Relaxed structures: P4/nmm PbClF(001) on Amm2 BaTiO3(100)

1 cell of PbClF(001) on 1 of BaTiO3(100), with [010] along [011]; the film is strained by −1.7% and −1.9% in the plane and +2.6% along its normal. The learned potential PET-MAD placed the film on the substrate, for up to three pairs of terminations. DFT then relaxed up to 6 Å on each side of the interface, with the rest of the substrate held and the rest of the film rigid, and the same atoms of each slab alone.

The interface (5 Ba, 6 Cl, 6 F, 15 O, 6 Pb and 5 Ti atoms), relaxed in r2SCAN+rVV10:
43
Lattice="4.0134 0 0 0.0106 4.0134 0 0 0 53.76" pbc="T T F"
O 2.067 2.065 6.772
Ba 0.015 4.011 6.819
O 2.048 0.068 8.678
O 0.071 2.046 8.678
Ti 1.984 1.973 8.664
Ba 0.006 0.003 10.715
O 2.067 2.062 10.707
O 2.055 0.081 12.677
Ti 1.97 1.965 12.677
O 0.087 2.055 12.677
Ba 0.005 0.005 14.663
O 2.067 2.062 14.663
O 2.055 0.081 16.648
Ti 1.97 1.965 16.648
O 0.087 2.055 16.648
Ba 0.005 0.005 18.634
O 2.067 2.062 18.634
O 2.06 0.096 20.618
Ti 1.955 1.951 20.605
O 0.102 2.06 20.618
O 2.078 2.073 22.604
Ba 0.004 0.005 22.674
Ti 1.947 1.943 24.498
O 2.084 0.136 24.596
O 0.142 2.084 24.596
Cl 2.183 2.182 27.083
Pb 0.173 0.178 27.976
F 2.176 0.16 29.506
F 0.171 2.183 29.506
Pb 2.179 2.171 31.022
Cl 0.167 0.165 32.107
Cl 2.178 2.17 34.284
Pb 0.166 0.164 35.368
F 2.172 0.164 36.881
F 0.173 2.172 36.886
Pb 2.179 2.172 38.4
Cl 0.167 0.165 39.485
Cl 2.178 2.17 41.662
Pb 0.167 0.165 42.761
F 2.175 0.166 44.283
F 0.173 2.173 44.274
Pb 2.175 2.166 45.806
Cl 0.169 0.166 46.94

The strained slab of P4/nmm PbClF(001) alone (6 Cl, 6 F and 6 Pb atoms), relaxed in r2SCAN+rVV10:
18
Lattice="4.0134 0 0 0.0106 4.0134 0 0 0 33.6" pbc="T T F"
Cl 2.182 2.178 6.777
Pb 0.168 0.169 7.904
F 2.177 0.172 9.416
F 0.175 2.178 9.416
Pb 2.182 2.178 10.93
Cl 0.17 0.17 12.024
Cl 2.18 2.175 14.201
Pb 0.169 0.169 15.285
F 2.174 0.169 16.798
F 0.176 2.176 16.803
Pb 2.182 2.177 18.317
Cl 0.17 0.17 19.402
Cl 2.18 2.175 21.58
Pb 0.17 0.17 22.678
F 2.178 0.171 24.2
F 0.176 2.178 24.191
Pb 2.178 2.171 25.723
Cl 0.172 0.171 26.857

The interface (5 Ba, 6 Cl, 6 F, 15 O, 6 Pb and 5 Ti atoms), relaxed in r2SCAN+rVV10:
43
Lattice="4.0134 0 0 0.0106 4.0134 0 0 0 56" pbc="T T F"
O 2.101 0.146 7.426
O 0.157 2.097 7.425
Ti 1.956 1.95 7.546
Ba 0.008 0.006 9.343
O 2.075 2.068 9.425
O 2.066 0.1 11.412
Ti 1.951 1.947 11.428
O 0.108 2.064 11.411
Ba 0.005 0.005 13.392
O 2.067 2.062 13.392
O 2.055 0.081 15.378
Ti 1.97 1.965 15.378
O 0.087 2.055 15.378
Ba 0.005 0.005 17.364
O 2.067 2.062 17.364
O 2.055 0.081 19.35
Ti 1.97 1.965 19.35
O 0.087 2.055 19.35
Ba 0.009 0.008 21.317
O 2.066 2.058 21.323
O 2.048 0.063 23.347
O 0.073 2.045 23.347
Ti 1.992 1.983 23.372
Ba 0.011 0.006 25.215
O 2.068 2.055 25.271
Cl 0.173 3.976 28.519
Pb 2.172 1.97 29.593
F 0.168 1.968 31.098
F 2.181 3.975 31.098
Pb 0.174 3.975 32.619
Cl 2.175 1.968 33.692
Cl 0.173 3.973 35.869
Pb 2.174 1.967 36.953
F 0.167 1.967 38.466
F 2.181 3.974 38.472
Pb 0.174 3.975 39.985
Cl 2.175 1.968 41.071
Cl 0.173 3.973 43.248
Pb 2.175 1.968 44.346
F 0.17 1.969 45.868
F 2.182 3.976 45.859
Pb 0.17 3.969 47.391
Cl 2.177 1.969 48.525
